Relaxed point defects in MnCo7 (Fm-3m)

Each is one defect in a periodic cell, named by the atoms that it adds and removes. Nearby atoms may have rearranged, and its site needn't be the most stable one. Unless it was free, the lattice is the bulk crystal's, which may come from another functional.

One interstitial F atom (Co56FMn8, net moment 128.2 μB), relaxed in r2SCAN with the lattice free:
65
Lattice="-7.1652 0 7.1307 0 7.1307 7.1307 0 7.1307 -7.1307" pbc="T T T"
Mn -3.416 7.13 -3.568
Co -0.001 7.13 -3.568
Co -0.007 1.788 -1.78
Co -1.787 3.564 -1.775
Co -3.562 5.328 -1.766
Co -0.001 5.346 -1.784
Co -1.766 7.13 -1.76
Co -3.562 8.932 -1.766
Co -0.001 8.915 -1.784
Co -1.787 10.696 -1.775
Co -0.007 12.473 -1.78
Co -5.347 7.13 -1.556
Co -1.787 1.793 -0.003
Mn -3.575 3.565 -0.003
Co -0.002 3.565 -0.003
Co -1.787 5.337 -0.002
Co -3.552 7.13 0.017
Mn -0.026 7.13 -0.028
Co -1.787 8.923 -0.002
Mn -3.575 10.696 -0.003
Co -0.002 10.696 -0.003
Co -1.787 12.468 -0.003
Co -1.811 7.13 1.747
Co -3.562 1.801 1.761
Co -0.001 1.784 1.778
Co -1.787 3.566 1.77
Co -3.577 5.338 1.77
Co -0.007 5.342 1.775
Co -5.372 7.13 1.775
Co -3.577 8.923 1.77
Co -0.007 8.918 1.775
Co -1.787 10.695 1.77
Co -3.562 12.459 1.761
Co -0.001 12.477 1.778
Co -1.766 1.808 3.563
Co -5.347 2.011 3.563
Mn -0.026 3.54 3.563
Co -3.552 3.585 3.563
Co -5.372 5.343 3.563
Co -1.811 5.314 3.563
Mn -3.56 7.13 3.563
Co -0.281 7.13 3.563
Co -5.372 8.918 3.563
Co -1.811 8.946 3.563
Co -3.552 10.676 3.563
Mn -0.026 10.721 3.563
Co -5.347 12.249 3.563
Co -1.766 12.453 3.563
Co -5.376 3.582 5.367
Co -3.577 5.338 5.355
Co -5.372 7.13 5.35
Co -1.811 7.13 5.379
Co -3.577 8.923 5.355
Co -5.376 10.679 5.367
Co -5.376 1.804 7.145
Co -5.376 5.326 7.111
Co -3.552 7.13 7.108
Co -5.376 8.934 7.111
Co -5.376 12.457 7.145
Mn -0.026 7.13 7.153
Co -5.347 7.13 8.682
Co -5.376 3.548 8.889
Co -1.766 7.13 8.886
Co -5.376 10.713 8.889
F -5.467 7.13 10.693
